Relaxed point defects in PtN2 (Pa-3)

Each is one defect in a periodic cell, named by the atoms that it adds and removes. Nearby atoms may have rearranged, and its site needn't be the most stable one. Unless it was free, the lattice is the bulk crystal's, which may come from another functional.

Ru in place of one Pt atom (N64Pt31Ru, charge -2), loosely relaxed in r2SCAN:
96
Lattice="9.6409 0 0 0 9.6409 0 0 0 9.6409" pbc="T T T"
Pt 7.242 2.408 0
Pt 7.236 7.243 0
N 4.408 1.996 0.403
N 9.234 1.975 0.405
N 2.818 4.414 0.408
N 7.645 4.407 0.407
N 4.418 6.822 0.407
N 9.24 6.819 0.399
N 2.822 9.236 0.401
N 7.664 9.234 0.404
N 1.993 1.994 1.991
N 6.824 1.998 1.993
N 0.406 4.407 1.994
N 5.229 4.411 1.996
N 1.995 6.822 1.994
N 6.825 6.827 1.997
N 0.408 9.234 1.978
N 5.234 9.232 1.994
Pt 4.823 2.406 2.402
Pt 9.639 2.406 2.395
Pt 2.404 4.82 2.403
Pt 7.233 4.821 2.404
Pt 0.005 7.243 2.405
Pt 4.824 7.233 2.405
Pt 2.396 9.639 2.405
Pt 7.231 9.638 2.396
N 4.416 0.409 2.814
N 9.237 0.401 2.821
N 2.817 2.813 2.812
N 7.645 2.818 2.815
N 4.41 5.231 2.815
N 9.231 5.224 2.814
N 2.819 7.641 2.813
N 7.648 7.648 2.815
N 1.999 0.404 4.404
N 6.825 0.41 4.412
N 0.409 2.818 4.414
N 5.231 2.82 4.406
N 2 5.226 4.407
N 6.824 5.231 4.406
N 0.409 7.644 4.404
N 5.23 7.644 4.409
Pt 0.002 0 4.818
Pt 4.822 0.001 4.819
Pt 2.406 2.404 4.819
Pt 7.233 2.408 4.82
Pt 0.001 4.821 4.818
Pt 4.822 4.822 4.818
Pt 2.408 7.229 4.817
Pt 7.235 7.235 4.816
N 4.412 1.998 5.225
N 9.233 1.996 5.231
N 2.819 4.408 5.229
N 7.643 4.413 5.227
N 4.411 6.822 5.228
N 9.233 6.822 5.22
N 2.819 9.228 5.224
N 7.645 9.235 5.232
N 1.997 1.994 6.821
N 6.824 2 6.822
N 0.411 4.416 6.822
N 5.231 4.411 6.821
N 1.998 6.824 6.822
N 6.826 6.827 6.824
N 0.405 9.237 6.814
N 5.225 9.231 6.822
Pt 2.408 0.001 7.238
Pt 7.244 0.004 7.231
Pt 4.82 2.407 7.228
Pt 9.639 2.397 7.229
Pt 2.409 4.821 7.23
Pt 7.236 4.819 7.23
Pt 0.003 7.233 7.239
Pt 4.82 7.233 7.232
N 4.407 0.408 7.642
N 2.819 2.816 7.639
N 7.648 2.818 7.641
N 4.412 5.23 7.641
N 9.236 5.233 7.641
N 2.82 7.643 7.643
N 7.65 7.648 7.644
N 9.235 0.404 7.657
N 1.979 0.406 9.23
N 6.821 0.405 9.234
N 0.401 2.82 9.234
N 5.224 2.82 9.227
N 1.999 5.231 9.229
N 6.825 5.224 9.227
N 5.234 7.645 9.232
N 0.407 7.666 9.228
Ru 0.002 -0.001 9.639
Pt 4.822 0.001 9.639
Pt 2.407 2.395 9.635
Pt 0.001 4.821 9.638
Pt 4.821 4.821 9.639
Pt 2.399 7.231 9.634

Ru in place of one Pt atom (N64Pt31Ru, atomic moments summing to 1.9 μB), loosely relaxed in r2SCAN:
96
Lattice="9.6409 0 0 0 9.6409 0 0 0 9.6409" pbc="T T T"
Ru 0.003 0.002 -0.001
Pt 7.235 2.405 0
Pt 7.228 7.227 0.001
N 4.418 2 0.405
N 9.248 1.986 0.4
N 2.821 4.416 0.407
N 7.642 4.408 0.407
N 4.409 6.82 0.404
N 9.229 6.812 0.408
N 2.821 9.238 0.4
N 7.632 9.223 0.413
N 2.002 2.003 1.995
N 6.822 2 1.999
N 0.41 4.413 1.996
N 5.231 4.411 1.997
N 1.998 6.824 1.997
N 6.819 6.82 2
N 0.388 9.237 1.983
N 5.222 9.232 1.997
Pt 2.407 0.001 2.405
Pt 7.226 -0.001 2.408
Pt 0.001 2.41 2.406
Pt 4.821 2.41 2.407
Pt 2.41 4.823 2.405
Pt 7.231 4.819 2.407
Pt 4.818 7.229 2.407
Pt 9.639 7.229 2.406
N 4.413 0.408 2.819
N 9.229 0.406 2.822
N 2.821 2.82 2.816
N 7.642 2.818 2.817
N 4.412 5.228 2.817
N 9.232 5.226 2.819
N 2.819 7.641 2.816
N 7.64 7.639 2.818
N 2.001 0.408 4.405
N 6.821 0.409 4.411
N 0.41 2.82 4.408
N 5.232 2.822 4.407
N 2.002 5.229 4.406
N 6.822 5.229 4.406
N 0.41 7.641 4.409
N 5.231 7.641 4.407
Pt 0 0 4.819
Pt 4.821 0 4.818
Pt 2.41 2.408 4.818
Pt 7.231 2.408 4.819
Pt 0.001 4.82 4.819
Pt 4.821 4.821 4.818
Pt 2.41 7.229 4.818
Pt 7.231 7.229 4.819
N 4.413 2 5.226
N 9.232 1.999 5.224
N 2.82 4.41 5.228
N 7.641 4.41 5.228
N 4.412 6.82 5.226
N 9.233 6.82 5.225
N 2.819 9.229 5.225
N 7.64 9.23 5.231
N 2.003 2.003 6.819
N 6.826 2 6.82
N 0.411 4.415 6.817
N 5.23 4.412 6.819
N 2.001 6.823 6.819
N 6.822 6.821 6.82
N 0.411 9.232 6.814
N 5.229 9.231 6.815
Pt 2.414 0.003 7.226
Pt 0.003 2.41 7.227
Pt 4.825 2.41 7.227
Pt 2.412 4.823 7.227
Pt 7.231 4.819 7.228
Pt 0 7.23 7.228
Pt 4.821 7.229 7.227
Pt 7.234 9.64 7.231
N 4.418 0.408 7.638
N 2.825 2.822 7.636
N 7.646 2.818 7.64
N 4.412 5.23 7.639
N 9.233 5.226 7.639
N 2.821 7.643 7.637
N 7.642 7.639 7.641
N 9.249 0.399 7.653
N 2.011 0.417 9.219
N 6.82 0.402 9.234
N 0.414 2.828 9.226
N 5.234 2.821 9.229
N 2.001 5.232 9.227
N 6.822 5.224 9.227
N 5.225 7.641 9.228
N 0.393 7.656 9.235
Pt 4.821 -0.001 9.639
Pt 2.417 2.412 9.636
Pt 0.001 4.82 9.638
Pt 4.822 4.82 9.639
Pt 2.407 7.234 9.636

Ru in place of one Pt atom (N64Pt31Ru, charge +2, atomic moments summing to 1.9 μB), loosely relaxed in r2SCAN:
96
Lattice="9.6409 0 0 0 9.6409 0 0 0 9.6409" pbc="T T T"
Ru 9.638 0.048 0.049
Pt 0.001 4.826 0
N 4.413 2 0.403
N 9.233 2.013 0.372
N 2.824 4.417 0.407
N 7.638 4.415 0.404
N 4.411 6.82 0.404
N 9.233 6.833 0.403
N 2.82 9.233 0.405
N 7.645 9.231 0.391
N 2.007 2.003 1.997
N 6.826 2.005 1.997
N 0.407 4.413 1.996
N 5.231 4.419 1.999
N 2.002 6.823 1.999
N 6.823 6.824 1.998
N 0.404 9.214 2.017
N 5.222 9.239 1.992
Pt 0.006 2.416 2.409
Pt 4.82 2.411 2.405
Pt 2.406 4.818 2.407
Pt 7.231 4.822 2.407
Pt 0 7.221 2.413
Pt 4.824 7.227 2.41
Pt 2.414 9.639 2.407
Pt 7.229 9.637 2.412
N 4.422 0.402 2.819
N 9.244 0.4 2.815
N 2.822 2.816 2.817
N 7.641 2.819 2.814
N 4.407 5.222 2.813
N 9.229 5.222 2.817
N 2.821 7.636 2.817
N 7.64 7.636 2.819
N 2.004 0.404 4.411
N 6.824 0.406 4.412
N 0.41 2.819 4.413
N 5.231 2.817 4.407
N 2.003 5.228 4.407
N 6.822 5.229 4.406
N 0.408 7.638 4.418
N 5.232 7.636 4.409
Pt 2.412 2.405 4.816
Pt 7.229 2.409 4.815
Pt 4.822 4.822 4.814
Pt 9.638 4.821 4.811
Pt 2.41 7.227 4.818
Pt 7.228 7.227 4.816
Pt 4.822 9.637 4.818
Pt 9.64 9.638 4.824
N 4.412 2 5.223
N 9.23 2.001 5.22
N 2.819 4.408 5.226
N 7.637 4.41 5.225
N 4.412 6.82 5.223
N 9.228 6.819 5.227
N 2.821 9.226 5.23
N 7.64 9.228 5.225
N 2.005 2.007 6.819
N 6.826 2.002 6.816
N 0.404 4.43 6.809
N 5.226 4.41 6.821
N 2.003 6.825 6.819
N 6.823 6.824 6.815
N 0.41 9.247 6.838
N 5.225 9.231 6.812
Pt 2.418 0.001 7.23
Pt 0.008 2.417 7.228
Pt 4.823 2.408 7.225
Pt 2.413 4.817 7.23
Pt 7.225 4.825 7.221
Pt 4.824 7.23 7.225
Pt 9.639 7.227 7.227
Pt 7.227 9.637 7.227
N 4.421 0.405 7.634
N 2.822 2.819 7.638
N 7.641 2.82 7.632
N 4.414 5.231 7.631
N 9.236 5.215 7.639
N 2.822 7.638 7.637
N 7.638 7.634 7.637
N 9.248 0.378 7.663
N 1.994 0.387 9.229
N 6.827 0.405 9.231
N 0.412 2.831 9.226
N 5.227 2.82 9.229
N 2.004 5.224 9.231
N 6.818 5.229 9.226
N 5.226 7.638 9.229
N 0.397 7.66 9.233
Pt 2.413 2.412 9.638
Pt 7.227 2.416 9.634
Pt 4.819 4.819 9.635
Pt 2.41 7.231 9.638
Pt 7.228 7.229 9.636
Pt 4.822 9.638 9.633

Ru in place of one Pt atom (N64Pt31Ru, charge -1, atomic moments summing to 1 μB), loosely relaxed in r2SCAN:
96
Lattice="9.6409 0 0 0 9.6409 0 0 0 9.6409" pbc="T T T"
Pt 7.237 2.409 0.001
Pt 7.233 7.237 0
N 4.411 1.996 0.405
N 9.233 1.987 0.403
N 2.818 4.414 0.407
N 7.643 4.409 0.407
N 4.414 6.822 0.405
N 9.237 6.814 0.404
N 2.826 9.233 0.402
N 7.648 9.233 0.408
N 1.997 1.997 1.994
N 6.821 1.998 1.997
N 0.409 4.41 1.995
N 5.23 4.41 1.997
N 1.998 6.822 1.995
N 6.822 6.822 1.998
N 0.406 9.234 1.987
N 5.232 9.231 1.996
Pt 4.821 2.407 2.405
Pt 9.64 2.408 2.401
Pt 2.408 4.821 2.404
Pt 7.232 4.82 2.406
Pt 0.003 7.236 2.404
Pt 4.822 7.232 2.406
Pt 2.404 9.64 2.404
Pt 7.231 9.638 2.402
N 4.413 0.408 2.816
N 9.231 0.406 2.824
N 2.819 2.817 2.815
N 7.643 2.817 2.817
N 4.411 5.23 2.816
N 9.232 5.228 2.815
N 2.82 7.641 2.814
N 7.644 7.642 2.816
N 1.999 0.407 4.404
N 6.824 0.409 4.41
N 0.409 2.819 4.41
N 5.231 2.819 4.407
N 2 5.229 4.406
N 6.823 5.23 4.406
N 0.41 7.643 4.406
N 5.231 7.642 4.408
Pt 0.001 0 4.818
Pt 2.408 2.407 4.819
Pt 7.232 2.408 4.82
Pt 0.001 4.819 4.818
Pt 4.821 4.82 4.818
Pt 2.41 7.231 4.817
Pt 7.234 7.232 4.818
Pt 4.822 9.64 4.818
N 4.411 1.998 5.226
N 9.232 1.997 5.228
N 2.819 4.41 5.228
N 7.642 4.411 5.228
N 4.412 6.82 5.227
N 9.234 6.821 5.223
N 2.819 9.23 5.226
N 7.644 9.232 5.231
N 1.998 1.999 6.82
N 6.822 2 6.822
N 0.41 4.413 6.82
N 5.231 4.411 6.82
N 1.999 6.824 6.819
N 6.823 6.824 6.821
N 0.41 9.235 6.811
N 5.229 9.233 6.82
Pt 2.411 0.003 7.232
Pt 7.239 0.001 7.231
Pt 4.821 2.409 7.228
Pt 9.639 2.404 7.23
Pt 2.411 4.821 7.229
Pt 7.234 4.819 7.23
Pt 0.002 7.233 7.233
Pt 4.821 7.233 7.229
N 4.41 0.409 7.64
N 9.236 0.406 7.648
N 2.82 2.819 7.639
N 7.645 2.819 7.641
N 4.412 5.231 7.639
N 9.233 5.231 7.641
N 2.821 7.643 7.639
N 7.646 7.643 7.641
N 1.995 0.407 9.227
N 6.816 0.407 9.233
N 0.406 2.826 9.23
N 5.228 2.819 9.229
N 1.999 5.232 9.227
N 6.823 5.227 9.227
N 5.232 7.644 9.229
N 0.41 7.653 9.231
Pt 4.821 -0.001 9.639
Pt 2.41 2.403 9.637
Pt 0.001 4.82 9.638
Pt 4.821 4.82 9.639
Pt 2.406 7.231 9.635
Ru 0.001 9.64 9.638

Ru in place of one Pt atom (N64Pt31Ru, charge +1, atomic moments summing to 2.8 μB), relaxed in r2SCAN:
96
Lattice="9.6409 0 0 0 9.6409 0 0 0 9.6409" pbc="T T T"
Ru 9.62 0.032 0.024
Pt 7.227 7.227 -0.001
N 4.415 1.999 0.405
N 9.242 2.002 0.388
N 2.824 4.416 0.407
N 7.639 4.414 0.406
N 4.411 6.82 0.406
N 9.232 6.824 0.406
N 2.817 9.233 0.404
N 7.64 9.23 0.396
N 2.004 2.003 1.997
N 6.823 2.003 1.998
N 0.407 4.416 1.995
N 5.23 4.411 1.998
N 2 6.822 2
N 6.82 6.821 2
N 0.411 9.225 2
N 5.226 9.233 1.996
Pt 0.004 2.414 2.408
Pt 4.821 2.41 2.406
Pt 2.411 4.82 2.408
Pt 7.231 4.821 2.407
Pt 4.82 7.228 2.408
Pt 9.64 7.227 2.408
Pt 2.414 9.638 2.409
Pt 7.229 9.639 2.407
N 4.419 0.408 2.819
N 9.241 0.399 2.809
N 2.822 2.818 2.816
N 7.642 2.819 2.814
N 4.412 5.227 2.817
N 9.232 5.224 2.819
N 2.821 7.638 2.818
N 7.639 7.636 2.818
N 2.004 0.406 4.409
N 6.824 0.408 4.409
N 0.412 2.821 4.409
N 5.232 2.821 4.406
N 2.003 5.229 4.407
N 6.821 5.229 4.406
N 0.41 7.639 4.414
N 5.232 7.639 4.408
Pt 0.002 0.001 4.82
Pt 2.412 2.407 4.817
Pt 7.232 2.409 4.815
Pt -0.001 4.82 4.816
Pt 4.82 4.821 4.817
Pt 2.411 7.228 4.82
Pt 7.231 7.228 4.819
Pt 4.821 9.639 4.815
N 4.413 2 5.224
N 9.234 2.001 5.219
N 2.82 4.41 5.227
N 7.638 4.41 5.227
N 4.413 6.819 5.226
N 9.232 6.819 5.227
N 2.821 9.228 5.228
N 7.641 9.231 5.225
N 2.003 2.004 6.818
N 6.824 2.001 6.817
N 0.409 4.42 6.812
N 5.229 4.412 6.819
N 2.002 6.823 6.82
N 6.821 6.822 6.819
N 0.408 9.235 6.829
N 5.223 9.231 6.812
Pt 2.416 0.002 7.227
Pt 0.004 2.414 7.224
Pt 4.822 2.41 7.225
Pt 2.413 4.821 7.228
Pt 7.23 4.821 7.226
Pt 0.002 7.229 7.229
Pt 4.823 7.227 7.229
Pt 7.23 9.638 7.229
N 4.421 0.405 7.638
N 2.822 2.82 7.636
N 7.643 2.818 7.635
N 4.413 5.228 7.637
N 9.234 5.223 7.639
N 2.821 7.64 7.637
N 7.639 7.636 7.639
N 9.255 0.392 7.658
N 1.988 0.392 9.228
N 6.819 0.406 9.231
N 0.412 2.831 9.224
N 5.227 2.821 9.228
N 2.002 5.226 9.229
N 6.819 5.227 9.226
N 5.226 7.639 9.229
N 0.399 7.662 9.238
Pt 2.412 2.409 9.636
Pt 7.228 2.412 9.637
Pt 0 4.825 9.638
Pt 4.821 4.821 9.64
Pt 2.41 7.23 9.638
Pt 4.819 9.638 9.638

Cu in place of one Pt atom (CuN64Pt31, charge -3), loosely relaxed in r2SCAN:
96
Lattice="9.6409 0 0 0 9.6409 0 0 0 9.6409" pbc="T T T"
Pt 2.412 2.392 0.001
Pt 7.252 2.403 0.001
N 4.411 1.997 0.403
N 9.24 1.995 0.405
N 2.819 4.418 0.411
N 7.645 4.408 0.404
N 4.416 6.823 0.407
N 9.248 6.846 0.389
N 2.8 9.248 0.39
N 7.639 9.228 0.401
N 1.996 1.996 1.994
N 6.828 1.995 1.99
N 0.408 4.409 1.996
N 5.23 4.412 1.995
N 1.994 6.826 1.996
N 6.825 6.826 1.995
N 0.409 9.234 1.983
N 5.231 9.233 1.996
Pt 2.391 0.002 2.406
Pt 0.002 2.404 2.389
Pt 4.826 2.407 2.401
Pt 2.405 4.823 2.405
Pt 7.234 4.819 2.402
Pt 0.007 7.249 2.402
Pt 4.823 7.234 2.405
Pt 7.234 9.634 2.387
N 4.418 0.41 2.816
N 9.243 0.394 2.797
N 2.818 2.813 2.815
N 7.649 2.814 2.811
N 4.412 5.231 2.815
N 9.232 5.225 2.815
N 2.817 7.645 2.813
N 7.645 7.647 2.812
N 2 0.405 4.407
N 6.826 0.409 4.409
N 0.409 2.817 4.415
N 5.232 2.82 4.407
N 2 5.225 4.407
N 6.824 5.229 4.406
N 0.406 7.642 4.404
N 5.227 7.644 4.41
Pt 0.002 0 4.819
Pt 4.822 0 4.818
Pt 2.409 2.404 4.822
Pt 7.235 2.407 4.82
Pt 0.001 4.821 4.818
Pt 4.821 4.822 4.818
Pt 2.405 7.23 4.817
Pt 7.233 7.235 4.813
N 4.415 1.998 5.224
N 9.236 1.998 5.229
N 2.819 4.41 5.229
N 7.644 4.414 5.226
N 4.41 6.823 5.227
N 9.233 6.824 5.219
N 2.818 9.229 5.227
N 7.644 9.234 5.229
N 2 1.995 6.824
N 6.826 1.996 6.823
N 0.41 4.415 6.821
N 5.229 4.411 6.822
N 1.994 6.827 6.825
N 6.826 6.827 6.821
N 0.399 9.244 6.838
N 5.223 9.23 6.82
Pt 2.405 0.005 7.248
Pt 4.821 2.406 7.229
Pt 9.637 2.39 7.231
Pt 2.408 4.823 7.232
Pt 7.236 4.817 7.228
Pt 0 7.236 7.245
Pt 4.817 7.233 7.232
Pt 7.25 9.639 7.229
N 4.411 0.407 7.641
N 2.818 2.816 7.641
N 7.649 2.815 7.64
N 4.411 5.229 7.642
N 9.234 5.231 7.639
N 2.815 7.645 7.646
N 7.647 7.646 7.642
N 9.233 0.404 7.652
N 2.002 0.412 9.233
N 6.842 0.393 9.245
N 0.393 2.793 9.245
N 5.227 2.818 9.227
N 1.998 5.232 9.232
N 6.824 5.22 9.224
N 0.403 7.644 9.229
N 5.231 7.644 9.232
Cu 0 -0.001 9.638
Pt 4.821 0.001 9.639
Pt 0.001 4.82 9.638
Pt 4.822 4.821 9.639
Pt 2.389 7.237 9.634
Pt 7.232 7.246 9.636

Cu in place of one Pt atom (CuN64Pt31, charge -1, atomic moments summing to 1.8 μB), relaxed in r2SCAN:
96
Lattice="9.6409 0 0 0 9.6409 0 0 0 9.6409" pbc="T T T"
Pt 7.242 2.404 0
N 4.411 1.997 0.405
N 9.235 1.995 0.405
N 2.819 4.413 0.408
N 7.642 4.41 0.406
N 4.413 6.821 0.405
N 9.245 6.84 0.394
N 2.799 9.243 0.395
N 7.645 9.232 0.405
N 1.996 1.996 1.994
N 6.823 1.997 1.995
N 0.409 4.41 1.996
N 5.231 4.411 1.996
N 1.997 6.822 1.995
N 6.824 6.823 1.996
N 0.41 9.233 1.99
N 5.231 9.233 1.996
Pt 2.401 0.001 2.402
Pt 0.001 2.405 2.396
Pt 4.822 2.409 2.404
Pt 2.408 4.819 2.406
Pt 7.234 4.82 2.406
Pt 0.004 7.242 2.401
Pt 4.822 7.233 2.405
Pt 7.237 9.637 2.397
N 4.414 0.41 2.816
N 9.243 0.398 2.795
N 2.819 2.816 2.815
N 7.645 2.816 2.815
N 4.411 5.231 2.816
N 9.232 5.229 2.816
N 2.819 7.642 2.813
N 7.646 7.643 2.815
N 2 0.407 4.405
N 6.824 0.409 4.407
N 0.41 2.818 4.41
N 5.232 2.819 4.407
N 2 5.229 4.407
N 6.823 5.231 4.406
N 0.409 7.642 4.406
N 5.231 7.642 4.408
Pt 2.41 2.407 4.819
Pt 7.234 2.409 4.819
Pt 0.001 4.819 4.818
Pt 4.821 4.819 4.817
Pt 2.41 7.231 4.817
Pt 7.234 7.234 4.817
Pt 0.002 9.64 4.818
Pt 4.822 9.639 4.817
N 4.413 1.997 5.226
N 9.234 1.997 5.228
N 2.819 4.411 5.229
N 7.642 4.412 5.228
N 4.412 6.82 5.227
N 9.233 6.82 5.224
N 2.819 9.231 5.228
N 7.643 9.234 5.23
N 1.997 1.997 6.821
N 6.823 1.998 6.822
N 0.41 4.412 6.82
N 5.23 4.411 6.82
N 1.997 6.824 6.821
N 6.823 6.824 6.821
N 0.4 9.242 6.84
N 5.228 9.232 6.819
Pt 2.405 0.002 7.238
Pt 7.241 0 7.233
Pt 4.82 2.409 7.228
Pt 9.639 2.4 7.233
Pt 2.409 4.821 7.23
Pt 7.234 4.82 7.229
Pt 0 7.236 7.237
Pt 4.82 7.232 7.229
N 4.41 0.408 7.64
N 9.233 0.408 7.645
N 2.818 2.817 7.64
N 7.646 2.817 7.64
N 4.411 5.231 7.64
N 9.233 5.231 7.64
N 2.819 7.643 7.64
N 7.646 7.644 7.641
N 1.997 0.409 9.229
N 6.843 0.398 9.239
N 0.398 2.799 9.241
N 5.23 2.818 9.229
N 1.999 5.231 9.229
N 6.822 5.227 9.227
N 0.408 7.644 9.229
N 5.233 7.643 9.23
Pt 4.821 -0.001 9.639
Pt 2.408 2.4 9.64
Pt 0.001 4.819 9.639
Pt 4.82 4.819 9.638
Pt 2.401 7.237 9.635
Pt 7.237 7.24 9.638
Cu 0 9.64 9.638

Cu in place of one Pt atom (CuN64Pt31, charge +1), loosely relaxed in r2SCAN:
96
Lattice="9.6409 0 0 0 9.6409 0 0 0 9.6409" pbc="T T T"
Pt 4.821 0 -0.001
Pt 2.407 2.41 0.005
Pt 2.408 7.238 -0.001
Cu 0 9.64 -0.001
N 4.411 1.999 0.408
N 9.236 2.006 0.406
N 2.822 4.413 0.41
N 7.64 4.412 0.406
N 4.412 6.82 0.406
N 9.239 6.86 0.396
N 2.779 9.243 0.401
N 7.637 9.234 0.407
N 2.004 2.006 2.003
N 6.822 2.001 2.002
N 0.412 4.411 1.999
N 5.231 4.412 2
N 2.002 6.825 2
N 6.821 6.822 1.996
N 0.407 9.236 2.011
N 5.228 9.233 1.999
Pt 2.41 0.009 2.405
Pt 0.006 2.407 2.407
Pt 4.82 2.413 2.409
Pt 2.411 4.822 2.409
Pt 7.23 4.821 2.406
Pt 0.001 7.232 2.403
Pt 4.821 7.232 2.408
Pt 7.235 9.64 2.407
N 4.411 0.412 2.822
N 9.241 0.403 2.772
N 2.824 2.825 2.822
N 7.643 2.819 2.818
N 4.411 5.233 2.818
N 9.231 5.231 2.819
N 2.821 7.645 2.817
N 7.642 7.638 2.817
N 2.001 0.411 4.408
N 6.82 0.406 4.41
N 0.412 2.826 4.409
N 5.232 2.822 4.409
N 2.002 5.231 4.408
N 6.82 5.229 4.405
N 0.407 7.641 4.41
N 5.228 7.641 4.408
Pt 0 0.001 4.819
Pt 4.821 0 4.819
Pt 2.411 2.412 4.82
Pt 7.231 2.409 4.82
Pt 0 4.821 4.819
Pt 4.821 4.821 4.819
Pt 2.408 7.231 4.82
Pt 7.227 7.227 4.819
N 4.413 2.002 5.227
N 9.234 2 5.226
N 2.821 4.412 5.231
N 7.639 4.41 5.228
N 4.409 6.821 5.227
N 9.228 6.817 5.226
N 2.821 9.234 5.227
N 7.639 9.229 5.229
N 2 2.005 6.823
N 6.821 1.998 6.822
N 0.408 4.412 6.818
N 5.229 4.41 6.82
N 1.997 6.824 6.821
N 6.817 6.818 6.817
N 5.229 9.229 6.816
N 0.399 9.237 6.866
Pt 2.405 0.003 7.229
Pt 0 2.41 7.232
Pt 4.821 2.41 7.229
Pt 2.41 4.822 7.229
Pt 7.228 4.82 7.226
Pt 4.82 7.228 7.226
Pt 9.635 7.234 7.228
Pt 7.23 9.633 7.232
N 4.412 0.408 7.639
N 9.233 0.405 7.626
N 2.82 2.821 7.642
N 7.641 2.818 7.639
N 4.41 5.229 7.639
N 9.228 5.23 7.638
N 2.819 7.641 7.637
N 7.637 7.636 7.635
N 2.002 0.408 9.229
N 6.861 0.4 9.236
N 0.401 2.782 9.241
N 5.229 2.822 9.23
N 2.001 5.229 9.229
N 6.819 5.228 9.226
N 0.406 7.635 9.231
N 5.23 7.643 9.227
Pt 7.232 2.403 9.64
Pt 0.001 4.822 9.639
Pt 4.82 4.821 9.64
Pt 7.234 7.231 9.633

Cu in place of one Pt atom (CuN64Pt31, charge -2, atomic moments summing to 0.9 μB), loosely relaxed in r2SCAN:
96
Lattice="9.6409 0 0 0 9.6409 0 0 0 9.6409" pbc="T T T"
N 4.412 1.997 0.403
N 9.239 1.982 0.398
N 2.818 4.414 0.408
N 7.642 4.408 0.404
N 4.413 6.822 0.406
N 9.248 6.85 0.397
N 2.796 9.245 0.397
N 7.651 9.236 0.399
N 1.996 1.988 1.994
N 6.825 1.993 1.988
N 0.409 4.407 1.993
N 5.231 4.412 1.996
N 1.997 6.823 2.003
N 6.828 6.826 1.997
N 0.419 9.225 2.013
N 5.234 9.233 1.994
Pt 0.004 2.398 2.39
Pt 4.824 2.408 2.402
Pt 2.408 4.819 2.405
Pt 7.236 4.818 2.404
Pt 0.008 7.245 2.414
Pt 4.823 7.235 2.405
Pt 2.398 9.638 2.414
Pt 7.242 9.635 2.391
N 4.422 0.411 2.815
N 9.248 0.392 2.813
N 2.817 2.811 2.813
N 7.648 2.812 2.807
N 4.412 5.231 2.815
N 9.233 5.22 2.814
N 2.82 7.642 2.821
N 7.649 7.646 2.816
N 2 0.406 4.408
N 6.824 0.41 4.405
N 0.411 2.818 4.408
N 5.232 2.818 4.406
N 1.999 5.229 4.408
N 6.823 5.231 4.405
N 0.409 7.639 4.412
N 5.231 7.643 4.409
Pt 2.411 2.406 4.82
Pt 7.235 2.408 4.813
Pt 0.001 4.818 4.818
Pt 4.821 4.819 4.817
Pt 2.41 7.231 4.824
Pt 7.235 7.235 4.817
Pt 0.001 9.639 4.818
Pt 4.822 9.639 4.818
N 4.414 1.996 5.225
N 9.234 1.999 5.223
N 2.818 4.411 5.23
N 7.642 4.413 5.226
N 4.413 6.821 5.228
N 9.233 6.82 5.227
N 2.818 9.232 5.231
N 7.642 9.236 5.227
N 1.993 1.994 6.819
N 6.82 1.998 6.814
N 0.411 4.421 6.822
N 5.23 4.412 6.82
N 1.993 6.827 6.828
N 6.824 6.827 6.823
N 0.394 9.248 6.822
N 5.22 9.231 6.821
Pt 2.399 0.005 7.245
Pt 7.244 0.003 7.222
Pt 4.818 2.409 7.228
Pt 9.634 2.397 7.22
Pt 2.408 4.822 7.232
Pt 7.234 4.82 7.23
Pt 4.818 7.235 7.231
Pt 9.638 7.244 7.244
N 4.407 0.408 7.641
N 9.224 0.415 7.622
N 2.813 2.815 7.639
N 7.645 2.816 7.632
N 4.411 5.231 7.641
N 9.234 5.234 7.642
N 2.817 7.646 7.646
N 7.646 7.652 7.641
N 1.989 0.406 9.235
N 6.846 0.397 9.238
N 0.395 2.789 9.237
N 5.231 2.818 9.228
N 1.999 5.234 9.231
N 6.822 5.226 9.227
N 5.232 7.644 9.231
N 0.404 7.658 9.236
Pt 4.821 0 9.639
Pt 2.406 2.393 9.639
Pt 7.247 2.4 9.637
Pt 0 4.819 9.638
Pt 4.82 4.82 9.639
Pt 2.397 7.241 9.639
Pt 7.239 7.246 9.64
Cu 0 9.64 9.639
